Relaxed point defects in BeMg3Li2In2Te8 (C2)

Each is one defect in a periodic cell, named by the atoms that it adds and removes. Nearby atoms may have rearranged, and its site needn't be the most stable one. Unless it was free, the lattice is the bulk crystal's, which may come from another functional.

In in place of one Te atom (Be3In7Li6Mg9Te23, charge +1), loosely relaxed in r2SCAN+rVV10:
48
Lattice="4.4849 -6.2417 8.9848 -4.4849 -6.2417 -8.9848 8.9671 0 -8.96" pbc="T T T"
In 4.56 -6.373 -14.987
Mg 4.686 -4.997 -11.562
In 6.728 -9.319 -11.221
Te 4.393 -7.799 -11.127
Li 6.941 -3.089 -11.05
Te 6.408 -4.975 -9.132
Te 6.915 -11.078 -8.99
Be 4.431 -6.473 -9.005
Mg 0.036 -6.344 -8.974
Te 2.417 -4.875 -8.931
Te 4.403 -7.819 -6.953
In 2.133 -9.474 -6.871
In 7.564 -3.099 -6.915
Li 2.5 -3.002 -6.85
Li 6.678 -9.419 -6.753
Te -0.23 -7.953 -6.764
Te 8.84 -7.771 -6.794
Te 4.91 -1.697 -6.775
Mg 0.048 -6.297 -4.569
Mg 4.452 -6.238 -4.588
Te 6.693 -4.702 -4.569
Te 2.208 -4.583 -4.617
Mg 4.631 -0.093 -4.608
Te 2.349 -10.979 -4.529
Te 11.137 -4.674 -4.53
Te -2.169 -4.6 -4.484
Te 6.874 -10.891 -4.386
Mg 8.873 -6.29 -4.441
Te 0.14 -7.908 -2.335
Li 6.73 -3.311 -2.282
Te 4.64 -1.584 -2.278
Li 2.29 -9.54 -2.214
Te 9.019 -7.994 -2.244
In 2.368 -3.141 -2.23
Te 0.067 -1.429 -2.153
In 6.513 -9.281 -2.08
Te 4.3 -7.661 -2.09
Be 0.025 -12.11 -0.601
Mg -0.075 -6.252 -0.162
Te 6.542 -4.957 -0.093
Mg 8.997 -6.379 0.035
Be 4.423 -6.255 -0.034
Te 2.361 -4.833 0
Te 2.09 -11.138 0.065
Te 4.55 -7.721 1.956
Li 1.854 -3.186 2.134
In 2.201 -9.218 2.169
Mg 4.49 -6.224 4.355

In in place of one Te atom (Be3In7Li6Mg9Te23, charge +3), loosely relaxed in r2SCAN+rVV10:
48
Lattice="4.4849 -6.2417 8.9848 -4.4849 -6.2417 -8.9848 8.9671 0 -8.96" pbc="T T T"
In 4.537 -6.535 -15.102
Mg 0.068 -6.257 -13.458
Mg 4.565 -5.065 -11.688
In 6.78 -9.298 -11.171
Li 6.951 -3.136 -11.241
Te 4.424 -7.799 -11.067
Te 6.503 -5.021 -9.192
Te 6.945 -11.094 -8.966
Be 4.436 -6.508 -8.979
Mg 0.059 -6.298 -9.007
Te 2.479 -4.87 -8.981
In 2.186 -9.462 -6.884
Te 4.45 -7.792 -6.919
Li 2.194 -3.094 -6.872
Li 6.627 -9.437 -6.778
Te -0.093 -7.853 -6.771
Te 8.806 -7.848 -6.806
In 6.112 -3.637 -6.839
Te 4.456 -1.506 -6.809
Te -2.284 -4.745 -4.595
Te 2.223 -4.572 -4.588
Te 2.304 -10.925 -4.516
Te 6.845 -10.934 -4.471
Mg 0.055 -6.264 -4.544
Mg 4.35 -6.35 -4.484
Mg 8.987 -6.341 -4.544
Te 11.151 -4.651 -4.471
Te 6.695 -4.778 -4.444
Te 9.057 -8.008 -2.32
Te 0.142 -7.839 -2.307
Te 4.644 -1.595 -2.267
Li 2.261 -9.495 -2.23
Li 6.739 -3.217 -2.218
In 2.362 -3.127 -2.209
In 6.56 -9.283 -2.136
Te 0.057 -1.47 -2.082
Te 4.321 -7.698 -2.01
Be 0.057 -12.129 -0.567
Mg 9.018 -6.288 -0.165
Mg 0.09 -6.287 -0.071
Te 6.558 -4.926 -0.114
Te 2.116 -11.109 -0.003
Be 4.465 -6.246 0.007
Te 2.43 -4.812 0.017
Te 4.503 -7.682 2.025
In 2.203 -9.245 2.129
Li 2.346 -3.282 2.21
Mg 4.493 -6.233 4.449

In in place of one Te atom (Be3In7Li6Mg9Te23, charge -1), relaxed in r2SCAN+rVV10:
48
Lattice="4.4849 -6.2417 8.9848 -4.4849 -6.2417 -8.9848 8.9671 0 -8.96" pbc="T T T"
Mg 4.495 -6.221 -13.434
Te 6.743 -4.552 -13.285
In 6.739 -9.372 -11.134
Te 4.384 -7.806 -11.08
Li 7.015 -3.172 -10.919
Be 4.236 -6.405 -8.995
Mg -0.076 -6.258 -8.972
In 6.431 -5.37 -8.956
Te 6.924 -11.077 -8.912
Be -4.434 -6.221 -8.916
Te 2.318 -4.853 -8.899
In 6.666 -3.093 -7.287
Te 4.376 -7.757 -6.961
Te 8.882 -7.674 -6.902
Te 8.984 -1.369 -6.873
In 2.16 -9.442 -6.763
Li 6.69 -9.291 -6.84
Te -0.152 -7.872 -6.751
Li 2.203 -3.092 -6.79
Te 4.37 -1.502 -6.691
Te 6.745 -4.616 -4.704
Mg 4.522 -6.218 -4.554
Mg 4.542 -12.423 -4.492
Te 6.757 -10.771 -4.523
Mg 8.904 -6.292 -4.486
Mg -0.037 -6.239 -4.535
Te 11.165 -4.685 -4.488
Te 2.221 -4.627 -4.525
Te 2.231 -10.936 -4.405
Te 0.162 -7.953 -2.4
Li 6.744 -3.291 -2.333
Te 4.654 -1.551 -2.256
Li 2.396 -9.414 -2.176
Te 9.151 -7.881 -2.177
In 2.357 -3.095 -2.183
In 6.79 -9.366 -2.111
Te 4.527 -7.678 -2.083
Te 0.083 -1.425 -1.994
Mg 0.116 -6.118 -0.348
Te 6.538 -4.838 -0.065
Te 2.054 -11.021 -0.013
Be 4.529 -6.276 -0.023
Mg 8.961 -6.225 0.042
Te 2.531 -4.816 0.018
Te 4.467 -7.701 2.037
In 2.15 -9.319 2.221
Li 2.079 -3.165 2.188
Mg 4.461 -6.295 4.502

In in place of one Te atom (Be3In7Li6Mg9Te23, charge -3), relaxed in r2SCAN+rVV10:
48
Lattice="4.4849 -6.2417 8.9848 -4.4849 -6.2417 -8.9848 8.9671 0 -8.96" pbc="T T T"
In 4.777 -7.032 -15.867
Mg 4.617 -6.157 -13.273
In 6.65 -9.389 -11.135
Li 6.847 -2.957 -10.973
Te 4.447 -7.666 -10.9
Mg 8.881 -6.29 -9.09
Te 7.007 -11.126 -8.993
Te 6.569 -4.788 -9.011
Mg -0.125 -6.36 -8.858
Be 4.636 -6.297 -8.823
Te 2.391 -4.985 -8.77
In 1.936 -8.751 -6.944
Te 4.835 -7.746 -6.884
Te -1.235 -7.759 -6.756
Te 8.962 -7.806 -6.76
Li 2.439 -3.087 -6.755
In 7.441 -3.035 -6.774
Li 6.858 -9.525 -6.746
Te 4.788 -1.651 -6.677
Mg -0.214 -6.256 -4.666
Te 2.331 -10.763 -4.637
Mg 4.614 -6.277 -4.555
Te 2.209 -4.771 -4.572
Mg 4.484 -12.46 -4.508
Mg 8.866 -6.352 -4.38
Te 11.157 -4.797 -4.44
Te 6.776 -4.605 -4.405
Te 6.757 -10.868 -4.338
Te -2.15 -4.325 -4.342
Li 2.311 -9.276 -2.408
Te 0.004 -7.838 -2.404
In 2.285 -3.192 -2.225
Te 4.572 -1.597 -2.216
Te 8.998 -7.85 -2.08
Te 4.498 -7.677 -2.062
Li 6.799 -3.195 -2.109
Te 0.121 -1.39 -2.149
In 6.696 -9.438 -1.97
Be 0.201 -12.366 -0.181
Te 2.183 -10.836 -0.228
Be 4.582 -6.252 -0.043
Te 2.398 -4.95 -0.032
Te 6.562 -4.823 0.031
Mg 8.962 -6.209 0.155
Te 4.631 -7.677 2.005
In 2.329 -9.316 2.132
Li 1.585 -3.582 2.184
Mg 4.637 -6.162 4.415

In in place of one Te atom (Be3In7Li6Mg9Te23, charge +2, atomic moments summing to 0.6 μB), relaxed in r2SCAN+rVV10:
48
Lattice="4.4849 -6.2417 8.9848 -4.4849 -6.2417 -8.9848 8.9671 0 -8.96" pbc="T T T"
In 4.367 -7.039 -14.211
Te 6.616 -4.807 -13.55
Mg 4.62 -4.853 -11.472
Li 7.027 -3.168 -11.269
In 6.802 -9.338 -11.189
Te 4.456 -7.766 -11.059
Te 6.508 -4.901 -9.135
Te 6.936 -11.111 -8.996
Mg 0.061 -6.293 -9.047
Te 2.463 -4.827 -9.004
Be 4.49 -6.365 -8.949
Te 4.494 -7.782 -6.967
In 2.214 -9.427 -6.899
Li 2.308 -3.046 -6.881
Li 6.709 -9.463 -6.792
Te -0.078 -7.837 -6.795
Te 8.829 -7.803 -6.811
In 7.02 -3.11 -6.819
Te 4.619 -1.618 -6.772
Mg 4.417 -6.21 -4.608
Te 2.187 -4.559 -4.624
Mg 4.547 -0.01 -4.563
Te 2.306 -10.899 -4.535
Mg 0.029 -6.256 -4.541
Mg 8.953 -6.312 -4.503
Te 6.731 -4.718 -4.481
Te 11.151 -4.626 -4.536
Te 6.873 -10.94 -4.45
Te 9.068 -8.014 -2.29
Te 0.16 -7.865 -2.322
In 2.384 -3.105 -2.257
Te 4.674 -1.582 -2.312
Li 2.309 -9.484 -2.231
In 6.522 -9.248 -2.174
Li 6.764 -3.262 -2.217
Te 0.081 -1.433 -2.197
Te 4.32 -7.623 -2.113
Be 0.054 -12.126 -0.629
Mg 0.006 -6.252 -0.124
Te 6.554 -4.945 -0.093
Te 2.115 -11.123 -0.041
Mg 9.005 -6.349 -0.049
Be 4.433 -6.249 -0.031
Te 2.399 -4.8 -0.024
Te 4.474 -7.739 1.954
In 2.154 -9.319 2.128
Li 2.273 -3.207 2.142
Mg 4.497 -6.213 4.326

In in place of one Li atom (Be3In7Li5Mg9Te24, charge +2), loosely relaxed in r2SCAN+rVV10:
48
Lattice="4.4849 -6.2417 8.9848 -4.4849 -6.2417 -8.9848 8.9671 0 -8.96" pbc="T T T"
Mg 4.468 -6.213 -13.372
Te 6.706 -4.602 -13.437
Li 6.766 -3.134 -11.158
In 6.783 -9.282 -11.022
Te 4.47 -7.721 -10.988
Mg -0.018 -6.15 -9.067
Te 6.475 -4.844 -9.055
Be 4.443 -6.275 -8.963
Mg 8.861 -6.247 -8.952
Te 6.927 -11.107 -8.916
Te 2.426 -4.833 -8.9
Te 4.491 -7.689 -6.922
Te 8.923 -1.46 -6.909
In 2.327 -9.445 -6.814
Li 6.647 -9.394 -6.793
In 6.604 -3.216 -6.81
Li 2.197 -3.11 -6.803
Te 8.854 -7.838 -6.747
Te 0.024 -7.742 -6.747
Te 4.411 -1.549 -6.733
Mg 4.501 -12.462 -4.476
Te 6.714 -10.837 -4.494
Mg 4.473 -6.276 -4.453
Mg 8.873 -6.283 -4.508
Te 2.238 -4.614 -4.528
Te 2.249 -10.857 -4.433
Mg -0.032 -6.157 -4.416
Te 6.71 -4.618 -4.424
Te 11.184 -4.65 -4.434
Li 2.337 -9.377 -2.164
Te 0.143 -7.806 -2.241
Te 9.077 -7.798 -2.239
Li 6.793 -3.147 -2.156
In 2.279 -3.033 -2.248
Te 4.613 -1.574 -2.234
In 6.776 -9.352 -2.122
Te -0.03 -1.459 -2.056
Te 4.483 -7.694 -2.004
Te 2.032 -11.078 -0.06
Be 4.527 -6.292 0.042
Mg 8.961 -6.23 -0.005
Te 2.398 -4.846 -0.008
Te 6.518 -4.844 -0.049
Te 4.478 -7.707 2.049
In 2.202 -9.361 2.145
In 2.247 -3.111 2.192
Mg 4.543 -6.291 4.468
Be 4.512 -6.251 8.925

In in place of one Mg atom (Be3In7Li6Mg8Te24, charge -1), relaxed in r2SCAN+rVV10:
48
Lattice="4.4849 -6.2417 8.9848 -4.4849 -6.2417 -8.9848 8.9671 0 -8.96" pbc="T T T"
In 4.432 -6.925 -13.491
Te 6.616 -4.653 -13.475
Li 6.749 -3.153 -11.213
In 6.715 -9.308 -10.974
Te 4.369 -7.912 -10.481
Te 6.451 -4.876 -9.061
Mg -0.011 -6.188 -8.976
Mg 8.944 -6.151 -8.955
Te 6.977 -11.115 -8.866
Te 2.422 -4.816 -8.847
Be 4.459 -6.289 -8.718
Te 9.099 -1.724 -7.506
In 6.743 -3.086 -6.941
In 2.251 -9.295 -6.792
Li 2.209 -3.06 -6.768
Li 6.707 -9.392 -6.717
Te -0.074 -7.767 -6.725
Te 8.884 -7.769 -6.735
Te 4.541 -7.672 -6.68
Te 4.444 -1.519 -6.717
Mg 4.523 -12.386 -4.473
Te 2.241 -10.829 -4.458
Mg 8.975 -6.191 -4.473
Mg -0.058 -6.141 -4.484
Te 2.234 -4.588 -4.509
Te 6.771 -4.528 -4.509
Te 6.795 -10.87 -4.44
Te 11.159 -4.501 -4.429
Mg 4.515 -6.162 -4.341
Te -0.044 -1.435 -2.314
Li 2.27 -9.304 -2.194
Te 9.069 -7.758 -2.207
Te 0.051 -7.747 -2.233
Li 6.711 -3.178 -2.152
In 2.25 -3.058 -2.173
Te 4.572 -1.53 -2.237
In 6.789 -9.371 -2.123
Te 4.502 -7.69 -1.99
Te 2.037 -11.068 -0.124
Be 4.475 -6.263 0.014
Mg 8.975 -6.162 0.027
Te 2.449 -4.826 0.014
Te 6.511 -4.819 0.008
Te 4.457 -7.694 2.009
In 2.181 -9.395 2.145
Li 2.279 -3.176 2.165
Mg 4.441 -6.148 4.347
Be 4.476 -6.296 8.724

In in place of one Be atom (Be2In7Li6Mg9Te24, charge +1), loosely relaxed in r2SCAN+rVV10:
48
Lattice="4.4849 -6.2417 8.9848 -4.4849 -6.2417 -8.9848 8.9671 0 -8.96" pbc="T T T"
Mg 4.449 -6.203 -13.389
In 6.719 -9.266 -11.182
Li 6.704 -3.215 -11.151
Te 4.433 -7.669 -10.998
Be 4.484 -6.262 -8.955
Mg 0.093 -6.246 -8.954
Mg 8.962 -6.213 -8.958
Te 6.524 -4.855 -9.005
Te 6.698 -10.907 -8.886
Te 2.475 -4.82 -8.894
Te 4.471 -7.704 -6.941
In 2.204 -9.361 -6.842
In 6.593 -3.208 -6.761
Li 2.187 -3.115 -6.795
Li 6.657 -9.292 -6.697
Te -0.115 -7.83 -6.739
Te 8.885 -7.799 -6.722
Te 4.385 -1.555 -6.725
Te 8.97 -1.645 -6.701
Te 2.267 -4.647 -4.564
Mg 4.487 -12.452 -4.484
Te 2.268 -10.829 -4.468
Te 6.706 -10.828 -4.495
Mg 4.478 -6.318 -4.481
Mg 0.016 -6.227 -4.51
Mg 8.951 -6.226 -4.466
Te -2.233 -4.637 -4.493
Te 11.202 -4.635 -4.464
Te 6.695 -4.656 -4.398
Li 2.3 -9.284 -2.276
Te -0.007 -1.645 -2.25
Te 0.081 -7.785 -2.243
Te 9.077 -7.817 -2.231
In 2.375 -3.202 -2.198
Li 6.765 -3.117 -2.171
Te 4.578 -1.541 -2.236
In 6.769 -9.362 -2.121
Te 4.494 -7.707 -2.021
Te 2.27 -10.885 -0.078
Te 6.488 -4.821 -0.067
Be 4.472 -6.261 -0.009
Mg 8.866 -6.252 -0.004
Te 2.434 -4.855 0.042
In 0.009 -0.018 0.005
Te 4.532 -7.652 2.04
In 2.258 -9.262 2.234
Li 2.251 -3.22 2.19
Mg 4.52 -6.198 4.441

In in place of one Be atom (Be2In7Li6Mg9Te24, charge -1), loosely relaxed in r2SCAN+rVV10:
48
Lattice="4.4849 -6.2417 8.9848 -4.4849 -6.2417 -8.9848 8.9671 0 -8.96" pbc="T T T"
Mg 4.436 -6.044 -13.37
In 6.538 -9.181 -11.317
Li 6.831 -3.162 -11.149
Te 4.358 -7.417 -10.953
Te 6.514 -10.669 -9.023
Mg 0.005 -6.211 -9.022
Be 4.473 -6.136 -8.892
Te 2.405 -4.767 -8.899
Te 6.55 -4.752 -8.913
In 8.601 -0.358 -8.51
In 2.198 -9.353 -6.882
Te 4.428 -7.642 -6.937
Li 6.655 -9.158 -6.843
Te -0.146 -7.855 -6.808
Te 8.968 -7.763 -6.784
Li 2.279 -3.029 -6.829
Te 4.524 -1.521 -6.749
In 6.737 -3.217 -6.553
Te 9.148 -2.054 -5.905
Te 2.276 -4.681 -4.681
Te 6.686 -10.694 -4.604
Mg -0.023 -6.207 -4.594
Mg 4.533 -12.414 -4.514
Te 2.303 -10.803 -4.495
Mg 9 -6.256 -4.477
Te -2.211 -4.544 -4.525
Mg 4.399 -6.405 -4.448
Te 6.638 -4.837 -4.28
Te -0.01 -7.766 -2.338
In 2.372 -3.188 -2.329
Te 0.108 -1.638 -2.288
Te 4.637 -1.556 -2.298
Li 2.182 -9.353 -2.19
In 6.755 -9.337 -2.153
Te 9.093 -7.84 -2.214
Li 6.868 -3.076 -2.203
Te 4.422 -7.769 -2.01
Te 2.136 -11.024 -0.072
Be 4.463 -6.255 -0.056
Mg -0.031 -6.202 -0.083
Te 2.428 -4.86 -0.076
Te 6.476 -4.818 -0.106
Mg 8.911 -6.167 -0.033
Te 4.58 -7.638 1.974
In 2.325 -9.307 2.083
Li 2.337 -3.424 2.226
Mg 4.654 -6.33 4.45
Te 2.372 -4.825 4.561

In in place of one Mg atom (Be8In17Li16Mg23Te64, charge +1), relaxed in r2SCAN+rVV10:
128
Lattice="-8.9671 12.4834 8.96 8.9671 12.4834 -8.96 -8.9689 12.4834 -8.9931" pbc="T T T"
Te -0.006 23.501 -15.919
Mg -0.001 18.751 -13.467
Te 2.237 20.357 -13.496
Mg -0.002 24.925 -13.467
Te -2.244 26.585 -13.513
Te -2.24 20.357 -13.437
Li -6.665 15.606 -11.173
Te 0.096 17.164 -11.22
Li -2.185 21.842 -11.158
In -6.688 21.851 -11.15
Te -4.387 23.405 -11.223
Li -6.681 28.086 -11.166
In -2.199 15.603 -11.127
Li 2.297 15.607 -11.149
In -2.268 28.038 -11.137
Te -4.479 17.261 -11.026
Te 4.483 17.271 -11.01
Te 0.003 23.502 -11.015
Te -4.489 29.755 -11.023
Te -6.926 13.881 -9.065
Te -2.441 20.12 -9.05
Te -6.923 26.368 -9.055
Mg -4.476 12.502 -8.992
Mg 4.481 12.513 -8.967
Te 2.042 13.883 -9.041
Be -4.481 18.698 -8.998
Mg 0.001 18.749 -8.984
Be 4.47 18.699 -8.972
Be 0.002 24.938 -8.983
Mg -4.497 24.983 -8.979
Be -4.49 31.182 -8.972
Te -2.046 13.884 -8.918
Te 6.925 13.888 -8.902
Te -6.522 20.127 -8.936
Te 2.438 20.127 -8.91
Te -2.046 26.363 -8.909
Te -6.53 32.603 -8.922
Te -8.957 23.519 -6.954
Te -0.003 11.021 -6.938
Te -4.481 17.268 -6.948
Te 4.468 17.26 -6.937
Li -6.79 21.852 -6.854
Te -0.007 23.51 -6.942
Te -4.49 29.744 -6.945
In -6.705 15.554 -6.834
Li -2.288 15.601 -6.806
In 2.186 15.593 -6.827
Li 6.62 15.587 -6.784
Te -9.055 17.13 -6.785
In -2.276 21.838 -6.845
Li 2.18 21.844 -6.802
In -6.772 28.086 -6.846
Li -2.304 28.089 -6.801
Te -9.066 29.649 -6.752
Li -6.785 34.326 -6.814
Te -4.584 10.925 -6.748
Te 4.389 10.92 -6.737
Te -0.095 17.173 -6.738
Te -4.579 23.393 -6.736
Mg 0 6.266 -4.49
Te -2.239 7.87 -4.461
Te 2.239 7.869 -4.517
Mg -4.473 12.497 -4.493
Mg 0 12.471 -4.49
Mg 4.47 12.495 -4.486
Te -6.729 14.102 -4.458
Te -2.246 14.117 -4.526
Te 2.245 14.117 -4.453
In -8.966 18.735 -4.505
Mg -4.439 18.672 -4.488
Mg 4.447 18.672 -4.49
Mg 0.004 18.755 -4.491
Te -11.223 20.377 -4.481
Te -6.707 20.374 -4.529
Te -2.242 20.364 -4.463
Te 2.249 20.363 -4.516
Mg -13.449 25.001 -4.509
Mg -8.967 24.979 -4.506
Mg -4.486 25 -4.506
Mg 0.001 24.951 -4.491
Te -11.215 26.605 -4.542
Te -6.719 26.605 -4.47
Te -2.242 26.595 -4.526
Mg -13.448 31.198 -4.511
Mg -4.488 31.198 -4.502
Te -13.358 23.396 -2.276
Te -4.387 23.403 -2.258
In -2.215 3.118 -2.158
Te 0.092 4.672 -2.237
In -6.686 9.356 -2.165
Li -2.185 9.364 -2.187
Te -4.39 10.92 -2.242
Li -6.626 15.592 -2.196
In -2.188 15.594 -2.153
Te -8.884 17.131 -2.226
Te 0.095 17.172 -2.242
In -15.66 21.839 -2.168
Li -2.179 21.844 -2.177
Li -11.148 21.857 -2.154
In -6.699 21.881 -2.104
Te -8.977 23.519 -2.058
Te 0.003 11.022 -2.042
Te -4.47 17.262 -2.042
Te 0.006 23.511 -2.04
Te -2.439 7.632 -0.073
Te -6.927 13.889 -0.079
Te -11.417 20.129 -0.075
Te -2.44 20.128 -0.069
Mg 0.012 6.302 -0.037
Mg -4.484 12.514 -0.012
Be 0.003 12.464 -0.011
Be -4.472 18.699 -0.005
Mg -0.005 18.749 0.004
Mg -8.982 18.788 0.018
Be -8.971 24.948 -0.008
Be -0.004 24.937 0.002
Te -2.042 13.883 0.06
Te -6.529 20.115 0.054
Te -4.484 17.269 2.03
In -2.267 9.396 2.085
In -6.755 15.601 2.137
In -2.283 21.838 2.145
In -11.25 21.853 2.139
Te -4.58 10.921 2.239
Li -2.297 15.606 2.169
Te -9.061 17.157 2.218
Li -6.783 21.846 2.168
Te -6.724 14.113 4.504

Li in place of one Be atom (Be7In16Li17Mg24Te64, charge -1), relaxed in r2SCAN+rVV10:
128
Lattice="-8.9671 12.4834 8.96 8.9671 12.4834 -8.96 -8.9689 12.4834 -8.9931" pbc="T T T"
Te 0.013 23.381 -15.737
Mg -0.009 18.745 -13.454
Te 2.24 20.336 -13.484
Te -2.244 26.605 -13.504
Mg -4.462 31.173 -13.483
Te -2.275 20.299 -13.385
Mg -0.001 24.932 -13.45
Li -6.657 15.655 -11.179
Te 0.09 17.152 -11.21
Li -2.188 21.857 -11.159
Te -4.395 23.419 -11.229
Li -6.675 28.089 -11.169
In -2.215 15.602 -11.118
Li 2.296 15.601 -11.147
In 6.689 15.607 -11.078
In -6.684 21.84 -11.136
Te -4.471 17.288 -11.01
Te 4.442 17.311 -11.033
Te -0.002 23.514 -10.999
Te -4.477 29.739 -11.027
Te -6.745 13.991 -9.091
Te -6.923 26.367 -9.052
Mg -4.455 12.515 -9
Mg 4.445 12.519 -8.952
Te 2.018 13.881 -9.038
Be -4.466 18.718 -8.97
Be 4.463 18.718 -8.982
Mg -0.003 18.752 -8.977
Te -2.428 20.149 -9.048
Be -0.001 24.942 -8.977
Mg -4.481 24.992 -8.978
Be -4.49 31.182 -8.994
Te -6.52 32.609 -8.973
Te -2.028 13.879 -8.915
Te 6.736 13.996 -8.856
Te -6.529 20.125 -8.925
Te 2.425 20.148 -8.906
Te -2.044 26.371 -8.909
Te -8.974 23.504 -6.953
Te 0.002 23.512 -6.958
Te -4.484 29.746 -6.952
Te -0.005 11.017 -6.94
In -6.691 15.607 -6.872
Te -4.444 17.311 -6.92
Te 4.468 17.287 -6.944
Te -4.587 10.914 -6.757
Li -2.298 15.6 -6.807
In 2.211 15.603 -6.836
Li 6.658 15.662 -6.77
Te -9.02 17.153 -6.752
Li -6.775 21.846 -6.812
In -2.27 21.847 -6.825
Li 2.188 21.855 -6.796
In -6.763 28.083 -6.836
Li -2.295 28.081 -6.786
Te -9.055 29.653 -6.755
Li -6.779 34.277 -6.806
Te 4.393 10.9 -6.719
Te -0.094 17.153 -6.743
Te -4.57 23.41 -6.735
Te 2.276 20.296 -4.569
Mg -0.008 6.252 -4.472
Te -2.235 7.874 -4.465
Te 2.226 7.867 -4.514
Mg -4.509 12.506 -4.513
Mg -0.001 12.47 -4.496
Mg 4.487 12.511 -4.502
Te -6.726 14.127 -4.481
Te -2.253 14.106 -4.526
Te 2.242 14.118 -4.461
Mg -8.957 18.739 -4.518
Mg -4.485 18.719 -4.489
Mg 0.008 18.746 -4.5
Te -2.24 20.338 -4.469
Te -11.193 20.352 -4.48
Te -6.731 20.361 -4.526
Mg 0.006 24.929 -4.506
Mg -13.452 24.991 -4.493
Mg -8.966 24.953 -4.498
Mg -4.457 24.992 -4.48
Te -11.21 26.6 -4.533
Te -6.714 26.59 -4.468
Te -2.237 26.607 -4.507
Mg -4.482 31.2 -4.504
Te -4.398 10.923 -2.258
Te -8.876 17.166 -2.255
In -15.672 21.82 -2.258
Te -13.36 23.381 -2.274
Te 0.053 4.664 -2.239
In -6.701 9.363 -2.17
Li -2.192 9.362 -2.182
In -11.171 15.593 -2.171
Li -6.67 15.601 -2.203
In -2.207 15.602 -2.159
Te 0.087 17.17 -2.238
Li -11.155 21.843 -2.198
In -6.681 21.847 -2.155
Li -2.19 21.799 -2.187
Te -4.381 23.401 -2.233
Te -0.011 23.38 -2.219
Te -8.963 23.503 -2.053
Te 0.005 11.021 -2.042
Te -4.483 17.267 -2.04
Te -2.439 7.64 -0.07
Te -6.924 13.888 -0.083
Te -11.406 20.12 -0.085
Mg 0 6.245 0
Mg -4.489 12.508 -0.016
Be 0 12.456 -0.001
Mg -8.968 18.75 -0.015
Be -4.477 18.701 0.004
Mg -0.001 18.774 0
Te -2.447 20.128 -0.021
Be -8.971 24.941 -0.015
Li -0.006 24.941 -0.004
Te -2.046 13.884 0.056
Te -6.529 20.122 0.053
Te -4.49 17.256 2.034
In -2.285 9.354 2.141
In -6.763 15.592 2.138
In -11.256 21.843 2.125
Te -4.573 10.934 2.235
Li -2.292 15.605 2.175
Te -9.057 17.165 2.225
Li -6.778 21.843 2.167
In -2.261 21.824 2.224
Te -6.72 14.12 4.511
Mg -4.505 18.691 4.49

Li in place of one Mg atom (Be8In16Li17Mg23Te64, charge -1), relaxed in r2SCAN+rVV10:
128
Lattice="-8.9671 12.4834 8.96 8.9671 12.4834 -8.96 -8.9689 12.4834 -8.9931" pbc="T T T"
Te -0.008 23.502 -15.914
Te 2.236 20.349 -13.493
Mg -4.489 24.988 -13.467
Mg 0 24.951 -13.465
Te -2.246 26.595 -13.498
Te -2.235 20.348 -13.439
Li -6.662 15.606 -11.17
Li 2.288 15.582 -11.187
Te 0.081 17.154 -11.213
Li -2.187 21.839 -11.156
Te -4.393 23.399 -11.22
Li -6.672 28.086 -11.155
In -6.694 21.835 -11.134
Te -4.466 17.255 -11.018
Te 4.476 17.257 -11.008
Te 0.007 23.502 -11.017
Te -4.48 29.752 -11.032
Te -6.919 13.879 -9.055
Te -6.927 26.37 -9.05
Mg -4.466 12.508 -8.996
Te 2.037 13.877 -9.04
Be -4.485 18.694 -8.989
Mg -0.005 18.739 -8.985
Be 4.486 18.696 -8.973
Te -2.439 20.123 -9.04
Be -8.959 24.905 -8.991
Be 0.001 24.94 -8.976
Mg -4.504 24.989 -8.975
Mg -8.964 31.221 -8.986
Be -4.483 31.177 -8.981
Te -2.041 13.888 -8.922
Te 6.92 13.883 -8.903
Te -6.525 20.124 -8.918
Te 2.438 20.121 -8.909
Te -2.049 26.36 -8.917
Te -6.528 32.606 -8.93
Te -8.958 23.531 -6.965
Te -4.501 29.735 -6.953
Te -0.002 11.016 -6.915
Te -4.487 17.267 -6.939
Te 4.48 17.265 -6.93
Te -0.001 23.502 -6.938
Te -4.575 10.919 -6.752
In -6.764 15.601 -6.847
Li -2.295 15.601 -6.816
In 2.206 15.592 -6.835
Li 6.672 15.605 -6.789
Te -9.057 17.168 -6.75
In -2.29 21.848 -6.833
Li 2.198 21.848 -6.798
Li -6.81 21.859 -6.807
In -6.764 28.03 -6.781
Li -2.304 28.087 -6.803
Te -9.048 29.638 -6.758
Li -6.78 34.324 -6.816
Te 4.392 10.925 -6.729
Te -0.089 17.165 -6.734
Te -4.582 23.412 -6.729
Te -11.158 26.557 -4.557
Mg 0.001 6.263 -4.49
Te -2.247 7.863 -4.467
Te 2.249 7.861 -4.513
Mg -4.477 12.504 -4.505
Mg 0.001 12.467 -4.489
Te -6.721 14.111 -4.473
Te -2.243 14.118 -4.528
Te 2.246 14.119 -4.451
Mg -13.436 18.727 -4.521
Mg -4.496 18.725 -4.49
Mg -8.966 18.771 -4.506
Mg 0.002 18.751 -4.49
Te -11.203 20.371 -4.499
Te -6.728 20.369 -4.511
Te -2.237 20.355 -4.462
Te 2.241 20.355 -4.515
Li -8.971 24.905 -4.507
Mg -13.406 25.027 -4.53
Mg -4.528 25.026 -4.48
Mg 0 24.954 -4.489
Te -6.778 26.553 -4.456
Te -2.245 26.59 -4.524
Mg -13.445 31.173 -4.504
Mg -8.966 31.207 -4.506
Mg -4.489 31.174 -4.508
Te -8.878 17.168 -2.26
Te -13.353 23.411 -2.28
Te -4.396 23.395 -2.253
In -2.211 3.117 -2.158
Te 0.092 4.677 -2.237
In -6.682 9.352 -2.163
Li -2.186 9.354 -2.183
Te -4.391 10.925 -2.249
In -11.172 15.601 -2.164
Li -6.671 15.606 -2.189
Te 0.09 17.164 -2.244
In -15.645 21.849 -2.178
Li -2.194 21.847 -2.179
Li -11.122 21.863 -2.203
In -11.171 28.033 -2.231
Te 0.004 11.017 -2.062
In -2.205 15.591 -2.144
In -6.741 21.885 -2.137
Te -4.477 17.264 -2.049
Te -8.975 23.535 -2.046
Te 0.004 23.504 -2.039
Te -2.444 7.638 -0.069
Te -6.92 13.883 -0.077
Te -11.409 20.125 -0.093
Te -2.435 20.119 -0.069
Mg -0.005 6.276 -0.001
Mg -4.475 12.504 0.007
Be -4.486 18.695 -0.005
Mg -8.963 18.76 -0.017
Te -6.521 20.122 0.048
Be -8.976 24.907 -0.018
Be -0.001 24.941 -0.001
Mg -4.493 24.987 -0.025
Te -2.035 13.876 0.061
Te -4.476 17.255 2.029
In -2.227 9.401 2.118
In -6.758 15.598 2.139
In -11.243 21.836 2.122
In -2.285 21.834 2.144
Te -4.568 10.915 2.236
Li -2.287 15.583 2.205
Te -9.059 17.161 2.219
Li -6.779 21.836 2.164
Te -6.722 14.106 4.505
